Relaxed surfaces of Ti8N7Cd4 (P4mm)

Miller indices refer to the conventional cell with roughly a = 3.0 Å, c = 26.4 Å. A slab's termination, or an adsorbate's site, needn't be the most stable one. Unless it was free, the lattice is the bulk crystal's, which may come from another functional.

A (001) slab (4 Cd, 7 N and 8 Ti atoms, net moment 0.3 μB), relaxed in r2SCAN with the first 13 atoms held:
19
Lattice="2.9819 0 0 0 2.9819 0 0 0 38.7427" pbc="T T F"
Ti 0 0 11.599
N 1.491 1.491 11.586
N 0 0 13.704
Ti 1.491 1.491 13.71
Ti 0 0 15.803
N 1.491 1.491 15.842
N 0 0 17.944
Ti 1.491 1.491 17.989
Ti 0 0 20.017
N 1.491 1.491 20.088
Ti 1.491 1.491 22.109
Cd 0 0 24.285
Cd 1.491 1.491 26.57
N 1.491 1.491 7.296
Ti 0 0 7.463
N 0 0 9.464
Ti 1.491 1.491 9.469
Cd 0 0 28.928
Cd 1.491 1.491 31.438

A (111) slab (20 Cd, 35 N and 40 Ti atoms, net moment 1.5 μB), relaxed in r2SCAN with the first 34 atoms held:
95
Lattice="4.2171 0 0 2.1085 26.9278 0 0 0 25.026" pbc="T T F"
Ti 2.109 10.412 10.698
N 4.217 10.366 10.694
Ti 4.217 12.433 10.857
N 2.109 12.504 10.862
Ti 2.109 14.519 11.021
Cd 4.217 16.688 11.191
Cd 2.109 18.966 11.37
Cd 4.217 21.313 11.554
Cd 2.109 23.774 11.747
N 2.109 26.568 11.967
Ti 4.217 26.62 11.971
N 2.109 1.736 12.132
Ti 4.217 1.746 12.132
Ti 2.109 3.875 12.3
N 4.217 3.863 12.299
N 2.109 5.974 12.464
Ti 4.217 5.981 12.465
Ti 2.109 8.067 12.629
N 4.217 8.106 12.632
N 2.109 10.201 12.796
Ti 4.217 10.247 12.8
Ti 2.109 12.268 12.959
N 4.217 12.339 12.964
Ti 4.217 14.354 13.123
Cd 2.109 16.523 13.293
Cd 4.217 18.801 13.472
Cd 2.109 21.148 13.656
Cd 4.217 23.609 13.849
N 4.217 26.403 14.069
Ti 2.109 26.455 14.073
Ti 2.109 1.581 14.234
N 4.217 1.571 14.234
N 2.109 3.698 14.401
Ti 4.217 3.71 14.402
N 4.217 0.114 7.806
Ti 2.108 0.193 7.941
N 2.108 2.156 7.877
Cd 4.217 18.036 7.875
N 4.217 4.258 8.036
Ti 4.217 2.157 8.066
Ti 2.108 4.226 8.208
N 2.109 6.342 8.2
Cd 2.109 23.445 8.177
Cd 4.217 21.557 8.323
Ti 4.217 6.317 8.364
N 4.217 8.429 8.367
Ti 2.108 8.422 8.536
N 2.109 10.515 8.526
N 4.217 12.646 8.641
Cd 2.109 19.774 8.631
Ti 4.217 10.51 8.692
Ti 2.109 12.496 8.84
Cd 2.109 16.534 8.888
Ti 4.218 14.59 9.049
Cd 4.217 24.162 9.905
N 4.217 26.746 9.85
Ti 2.108 26.773 9.893
Ti 2.108 1.95 10.048
N 4.217 1.937 10.05
N 2.109 4.057 10.204
Ti 4.217 4.088 10.21
Ti 2.108 6.168 10.369
N 4.217 6.16 10.363
Ti 4.217 8.233 10.532
N 2.108 8.281 10.525
Ti 2.109 5.825 14.566
N 4.217 5.799 14.57
N 2.109 7.93 14.736
Ti 4.217 7.884 14.724
Ti 2.109 10.047 14.886
N 4.217 10.013 14.899
N 2.109 12.122 15.046
Ti 4.217 12.112 15.05
Ti 2.109 14.168 15.227
Cd 4.217 16.382 15.322
Cd 2.109 19.009 15.636
Cd 2.109 23.422 15.969
Ti 4.217 26.422 16.025
Ti 4.217 1.48 16.231
N 2.109 26.329 16.154
N 2.109 1.442 16.405
Ti 2.109 3.552 16.398
Cd 4.217 21.254 16.437
N 4.217 3.559 16.576
Ti 4.217 5.647 16.567
N 2.109 5.643 16.73
Ti 2.109 7.759 16.725
N 4.217 7.741 16.891
Ti 4.217 9.855 16.891
Ti 2.109 11.844 17.043
N 2.109 9.837 17.054
Ti 4.217 13.977 17.133
N 4.217 11.976 17.266
Cd 2.109 16.216 17.483
Cd 4.217 18.394 17.555

A (112) slab (20 Cd, 35 N and 40 Ti atoms, net moment 1.9 μB), relaxed in r2SCAN with the first 41 atoms held:
95
Lattice="4.2171 0 0 0 27.1744 0 0 0 26.38" pbc="T T F"
N 0 9.945 11.077
Ti 2.109 9.99 11.084
Cd 0 23.558 11.081
Ti 0 11.993 11.399
N 2.109 12.064 11.41
N 0 26.327 11.516
Ti 2.109 26.378 11.524
Ti 2.109 14.06 11.723
Ti 0 1.24 11.844
N 2.109 1.229 11.842
Cd 0 16.209 12.061
N 0 3.337 12.173
Ti 2.109 3.349 12.175
Cd 2.109 18.466 12.416
Ti 0 5.435 12.503
N 2.109 5.429 12.502
N 0 7.541 12.834
Ti 2.109 7.503 12.828
Cd 0 20.792 12.781
N 2.109 9.618 13.16
Ti 0 9.663 13.167
Cd 2.109 23.231 13.164
N 0 11.736 13.493
Ti 2.109 11.666 13.482
N 2.109 25.999 13.599
Ti 0 26.051 13.607
Ti 0 13.733 13.806
N 0 0.902 13.925
Ti 2.109 0.913 13.927
Cd 2.109 15.882 14.144
Ti 0 3.022 14.258
N 2.109 3.01 14.256
Cd 0 18.139 14.499
N 0 5.102 14.585
Ti 2.109 5.108 14.586
Ti 0 7.176 14.911
N 2.109 7.214 14.917
Cd 2.109 20.465 14.864
N 0 9.29 15.243
Cd 0 22.904 15.247
Ti 2.109 9.336 15.25
N 0 27.095 7.421
Ti 2.109 0.014 7.566
N 2.109 1.969 7.634
Ti 0 1.959 7.819
N 0 4.056 7.951
Ti 2.109 4.008 8.123
N 2.109 6.119 8.281
Ti 0 6.083 8.44
N 0 8.189 8.608
Ti 2.109 8.172 8.776
N 2.109 10.261 8.925
Ti 0 10.239 9.093
N 0 12.378 9.213
Cd 2.109 23.073 9.24
Ti 2.109 12.209 9.393
N 2.109 26.638 9.434
Ti 0 26.718 9.478
N 0 1.585 9.785
Ti 2.109 1.602 9.782
Ti 0 14.284 9.78
Cd 2.109 16.358 9.761
Cd 0 18.426 9.934
Ti 0 3.71 10.107
N 2.109 3.695 10.099
Cd 2.109 20.437 10.233
N 0 5.769 10.42
Ti 2.109 5.786 10.429
N 2.109 7.878 10.749
Ti 0 7.828 10.752
Ti 0 11.356 15.563
N 2.109 11.379 15.56
Ti 2.109 25.847 15.587
N 0 25.812 15.659
Ti 0 0.655 15.909
Ti 2.109 13.391 15.908
N 2.109 0.603 16.076
Ti 2.109 2.723 16.24
Cd 0 15.56 16.225
N 0 2.708 16.413
Cd 2.109 17.825 16.464
Ti 0 4.793 16.565
N 2.109 4.777 16.731
Ti 2.109 6.883 16.885
N 0 6.858 17.051
Ti 0 8.963 17.22
Cd 2.109 23.212 17.258
N 2.109 8.928 17.382
Ti 2.109 10.932 17.535
Cd 0 21.155 17.657
N 0 11.036 17.763
Ti 0 13.03 17.813
Cd 2.109 15.15 18.419
Cd 0 17.384 18.699
Cd 2.109 19.561 18.728

A (113) slab (20 Cd, 35 N and 40 Ti atoms, net moment 1.8 μB), relaxed in r2SCAN with the first 45 atoms held:
95
Lattice="4.2171 0 0 2.1085 27.5804 0 0 0 27.4361" pbc="T T F"
Ti 2.109 12.564 11.378
N 2.109 3.899 11.502
Ti 4.217 3.905 11.504
Cd 4.217 22.083 11.455
Cd 4.217 14.681 11.877
Ti 2.109 5.942 11.984
N 4.217 5.98 11.993
N 4.217 24.811 12.097
Ti 2.109 24.862 12.109
Cd 2.109 16.905 12.401
N 2.109 8.025 12.475
Ti 4.217 8.07 12.485
N 2.109 26.857 12.58
Ti 4.217 26.868 12.582
Cd 4.217 19.196 12.941
Ti 2.109 10.044 12.95
N 4.217 10.113 12.967
N 2.109 1.354 13.069
Ti 4.217 1.366 13.072
Ti 4.217 12.08 13.43
Cd 2.109 21.599 13.507
Ti 2.109 3.421 13.556
N 4.217 3.415 13.555
Cd 2.109 14.197 13.929
N 2.109 5.496 14.045
Ti 4.217 5.458 14.036
N 2.109 24.327 14.15
Ti 4.217 24.378 14.162
N 4.217 7.542 14.527
Ti 2.109 7.586 14.538
Cd 4.217 16.421 14.453
Ti 2.109 26.384 14.634
N 4.217 26.373 14.632
N 2.109 9.629 15.019
Ti 4.217 9.56 15.003
Cd 2.109 18.713 14.993
Ti 2.109 0.882 15.124
N 4.217 0.87 15.121
Ti 2.109 11.596 15.483
N 2.109 2.931 15.607
Ti 4.217 2.937 15.608
Cd 4.217 21.116 15.559
Cd 4.217 13.714 15.981
Ti 2.109 4.975 16.089
N 4.217 5.012 16.097
Cd 4.217 23.297 7.574
N 4.217 25.817 8.069
Ti 2.109 25.883 8.227
N 4.217 0.29 8.428
Ti 2.109 0.27 8.611
Cd 4.217 20.179 8.817
N 2.109 2.367 8.91
Ti 4.217 2.308 9.068
Cd 2.109 22.3 9.302
N 4.217 4.41 9.393
Ti 2.109 4.369 9.553
N 2.109 6.462 9.878
Ti 4.217 6.429 10.047
N 2.109 25.305 10.075
Ti 4.217 25.349 10.137
Cd 4.217 17.241 10.246
N 4.217 8.512 10.352
Ti 2.109 8.475 10.517
Ti 2.109 27.388 10.551
N 4.217 27.366 10.55
Cd 2.109 19.407 10.679
N 2.109 10.641 10.8
Ti 2.109 1.869 11.029
N 4.217 1.856 11.022
Ti 4.217 10.426 10.972
Ti 2.109 24.045 16.085
N 4.217 23.936 16.204
N 2.109 7.039 16.579
Ti 4.217 7.079 16.57
Ti 4.217 25.976 16.593
Cd 2.109 16.167 16.688
N 2.109 25.914 16.758
Ti 2.109 9.09 17.044
N 4.217 9.1 17.04
Ti 4.217 0.425 17.074
Cd 4.217 18.345 17.137
N 2.109 0.401 17.246
Ti 4.217 11.088 17.525
Ti 2.109 2.471 17.557
N 4.217 2.439 17.723
Ti 4.217 4.528 18.035
Cd 2.109 13.385 18.076
N 2.109 4.49 18.201
Ti 2.109 6.576 18.523
N 4.217 6.534 18.678
Cd 4.217 15.567 18.679
Ti 4.217 8.52 18.974
N 2.109 8.602 19.213
Ti 2.109 10.603 19.355
Cd 4.217 12.685 19.994

A (113) slab (20 Cd, 35 N and 40 Ti atoms, net moment 2 μB), relaxed in r2SCAN with the first 45 atoms held:
95
Lattice="4.2171 0 0 2.1085 27.5804 0 0 0 27.3174" pbc="T T F"
N 2.109 7.43 11.35
Ti 4.217 7.393 11.341
N 2.109 26.262 11.455
Ti 4.217 26.313 11.467
Ti 2.109 9.521 11.843
N 4.217 9.476 11.832
Cd 4.217 18.356 11.758
N 2.109 0.728 11.937
Ti 4.217 0.738 11.939
Ti 4.217 11.494 12.308
N 2.109 11.564 12.324
Cd 2.109 20.647 12.298
Ti 2.109 2.816 12.429
N 4.217 2.805 12.426
Ti 2.109 13.531 12.787
N 2.109 4.866 12.912
Ti 4.217 4.872 12.913
Cd 4.217 23.05 12.864
Cd 4.217 15.648 13.286
Ti 2.109 6.909 13.393
N 4.217 6.947 13.402
Ti 2.109 25.829 13.519
N 4.217 25.778 13.507
Cd 2.109 17.872 13.81
N 2.109 8.992 13.884
Ti 4.217 9.037 13.895
N 4.217 0.244 13.989
Ti 2.109 0.254 13.992
Ti 2.109 11.011 14.36
N 4.217 11.08 14.376
Cd 4.217 20.164 14.35
N 2.109 2.321 14.479
Ti 4.217 2.333 14.481
Ti 4.217 13.047 14.84
Cd 2.109 22.567 14.917
Ti 2.109 4.388 14.966
N 4.217 4.382 14.964
Cd 2.109 15.165 15.339
Ti 4.217 6.426 15.446
N 2.109 6.463 15.455
N 2.109 25.294 15.559
Ti 4.217 25.345 15.571
N 4.217 8.509 15.937
Ti 2.109 8.553 15.947
Cd 4.217 17.389 15.863
N 2.109 27.334 7.432
Ti 4.217 27.4 7.585
N 2.109 1.771 7.798
Ti 4.217 1.747 7.979
N 4.217 3.831 8.271
Ti 2.109 3.773 8.437
N 2.109 5.87 8.752
Cd 4.217 23.762 8.847
Ti 4.217 5.821 8.91
N 4.217 7.913 9.237
Ti 2.109 7.878 9.403
N 4.217 26.718 9.412
Ti 2.109 26.785 9.456
N 2.109 9.954 9.715
Ti 2.109 1.25 9.909
N 4.217 1.235 9.911
Ti 4.217 9.924 9.878
N 4.217 12.048 10.158
Cd 4.217 21.038 10.238
Ti 2.109 11.867 10.327
N 2.109 3.314 10.384
Ti 4.217 3.333 10.394
Cd 2.109 23.407 10.812
Ti 2.109 5.374 10.869
N 4.217 5.362 10.861
Ti 4.217 13.906 10.883
Cd 2.109 16.106 11.123
Ti 2.109 27.373 15.948
N 4.217 27.291 16.12
Ti 2.109 1.852 16.431
N 2.109 10.565 16.408
Ti 4.217 10.55 16.412
N 4.217 1.828 16.598
Cd 2.109 19.979 16.566
Ti 4.217 3.91 16.912
Ti 2.109 12.548 16.891
Cd 4.217 22.246 16.987
N 2.109 3.878 17.073
Cd 4.217 14.727 17.326
Ti 2.109 5.98 17.391
N 4.217 5.938 17.554
Ti 4.217 8.033 17.883
N 2.109 7.988 18.042
Cd 2.109 17.265 18.019
Ti 2.109 9.976 18.345
N 4.217 10.07 18.581
Cd 4.217 19.362 18.569
Ti 4.217 12.071 18.753
Cd 2.109 14.232 19.443
Cd 4.217 16.408 19.834

A (112) slab (20 Cd, 35 N and 40 Ti atoms, net moment 1.7 μB), relaxed in r2SCAN with the first 41 atoms held:
95
Lattice="4.2171 0 0 0 27.1744 0 0 0 26.4495" pbc="T T F"
Cd 2.109 20.465 11.133
Ti 0 7.176 11.18
N 2.109 7.214 11.186
N 0 9.29 11.512
Ti 2.109 9.336 11.519
Cd 0 22.904 11.516
Ti 0 11.339 11.834
N 2.109 11.409 11.845
N 0 25.672 11.951
Ti 2.109 25.724 11.959
Ti 2.109 13.406 12.158
Ti 0 0.585 12.279
N 2.109 0.575 12.277
Cd 0 15.555 12.496
N 0 2.683 12.608
Ti 2.109 2.695 12.61
Ti 0 4.781 12.938
N 2.109 4.775 12.937
Cd 2.109 17.812 12.851
Cd 0 20.138 13.216
Ti 2.109 6.849 13.263
N 0 6.887 13.269
Ti 0 9.008 13.602
N 2.109 8.963 13.595
Cd 2.109 22.576 13.599
Ti 2.109 11.012 13.917
N 0 11.082 13.928
N 2.109 25.345 14.034
Ti 0 25.397 14.042
Ti 0 13.078 14.241
N 0 0.248 14.36
Ti 2.109 0.258 14.362
Cd 2.109 15.228 14.579
Ti 0 2.368 14.693
N 2.109 2.356 14.691
Cd 0 17.485 14.934
N 0 4.448 15.02
Ti 2.109 4.454 15.021
Ti 0 6.522 15.346
Cd 2.109 19.81 15.299
N 2.109 6.56 15.352
Cd 0 23.842 7.606
N 0 26.365 7.854
Ti 2.109 26.449 8.015
N 2.109 1.272 8.063
Ti 0 1.266 8.247
N 0 3.378 8.383
Ti 2.109 3.331 8.547
N 2.109 5.451 8.71
Ti 0 5.421 8.872
N 0 7.529 9.039
Cd 0 20.676 9.043
Ti 2.109 7.511 9.21
Cd 2.109 22.895 9.298
N 2.109 9.604 9.363
Ti 0 9.583 9.528
N 0 11.731 9.65
Ti 2.109 11.558 9.83
N 2.109 26.017 9.9
Ti 0 26.061 9.961
N 0 0.931 10.216
Ti 2.109 0.953 10.216
Ti 0 13.64 10.223
Cd 2.109 15.828 10.285
Ti 0 3.047 10.535
N 2.109 3.033 10.53
Cd 0 18.036 10.483
N 0 5.111 10.851
Ti 2.109 5.117 10.856
N 0 8.62 15.68
Ti 2.109 8.656 15.668
Cd 0 22.61 15.83
Ti 0 10.7 15.988
N 2.109 10.706 15.984
Ti 2.109 25.205 15.983
N 0 25.089 16.124
Ti 0 0.002 16.347
Ti 2.109 12.726 16.301
N 2.109 27.126 16.515
Cd 0 14.93 16.551
Ti 2.109 2.058 16.673
N 0 2.048 16.846
Ti 0 4.139 17
N 2.109 4.117 17.165
Ti 2.109 6.23 17.322
Cd 0 20.198 17.35
N 0 6.2 17.49
Ti 0 8.308 17.655
N 2.109 8.278 17.814
Cd 2.109 18.243 17.881
Ti 2.109 10.282 17.957
N 0 10.397 18.186
Ti 0 12.404 18.192
Cd 2.109 14.529 18.717
Cd 0 16.622 18.886

A (110) slab (20 Cd, 35 N and 40 Ti atoms, net moment 1.6 μB), relaxed in r2SCAN:
95
Lattice="4.2171 0 0 0 26.8452 0 0 0 23.1342" pbc="T T F"
Cd 0 19.112 6.942
Cd 2.109 16.903 7.117
Cd 2.109 21.337 7.13
N 0 12.846 7.232
N 2.109 2.354 7.293
N 0 4.466 7.276
N 2.109 6.548 7.276
N 0 8.638 7.282
N 2.109 10.723 7.288
N 0 0.325 7.399
Ti 0 6.54 7.444
Ti 2.109 12.718 7.447
Ti 2.109 0.398 7.525
Ti 0 2.375 7.476
Ti 2.109 4.451 7.453
Ti 2.109 8.64 7.453
Ti 0 10.73 7.451
Ti 0 14.812 7.468
Cd 0 23.567 7.526
Ti 2.109 14.884 9.414
Cd 0 17.055 9.415
Cd 2.109 19.255 9.393
N 2.109 0.203 9.459
Ti 0 0.255 9.496
N 0 2.331 9.474
Ti 2.109 2.347 9.467
Ti 0 4.471 9.459
N 2.109 4.452 9.457
N 0 6.54 9.453
Ti 2.109 6.559 9.454
Ti 0 8.612 9.458
N 2.109 8.659 9.452
N 0 10.736 9.452
Ti 2.109 10.768 9.469
Ti 0 12.831 9.463
N 2.109 12.842 9.466
Cd 0 21.415 9.522
Cd 2.109 24.276 9.45
N 0 0.238 11.567
Ti 2.109 0.277 11.567
N 2.109 2.316 11.567
Ti 0 2.357 11.567
N 0 4.445 11.567
Ti 2.109 4.448 11.567
Ti 0 6.538 11.567
N 2.109 6.538 11.567
Ti 2.109 8.625 11.567
N 0 8.655 11.567
N 2.109 10.744 11.567
Ti 0 10.784 11.567
Ti 2.109 12.805 11.567
N 0 12.882 11.567
Ti 0 14.898 11.567
Cd 2.109 17.017 11.567
Cd 0 19.23 11.567
Cd 2.109 21.865 11.567
Cd 0 24.23 11.567
Ti 0 0.255 13.639
Cd 0 21.415 13.612
N 2.109 0.203 13.675
N 0 2.331 13.661
Ti 2.109 2.347 13.667
Ti 0 4.471 13.675
N 2.109 4.452 13.677
N 0 6.54 13.681
Ti 2.109 6.559 13.68
Ti 0 8.612 13.676
N 2.109 8.659 13.682
N 0 10.736 13.682
Ti 2.109 10.768 13.666
Ti 0 12.831 13.671
N 2.109 12.842 13.669
Ti 2.109 14.884 13.72
Cd 0 17.055 13.719
Cd 2.109 19.255 13.741
Cd 2.109 24.276 13.684
Ti 2.109 0.398 15.609
Cd 0 23.567 15.608
N 0 0.325 15.735
Ti 0 2.375 15.659
Ti 2.109 4.451 15.681
Ti 0 6.54 15.69
Ti 2.109 8.64 15.681
Ti 0 10.73 15.683
Ti 2.109 12.718 15.687
Ti 0 14.812 15.666
N 2.109 2.354 15.841
N 2.109 10.723 15.846
N 0 4.466 15.858
N 2.109 6.548 15.858
N 0 8.638 15.853
N 0 12.846 15.902
Cd 2.109 16.903 16.017
Cd 2.109 21.337 16.004
Cd 0 19.112 16.192
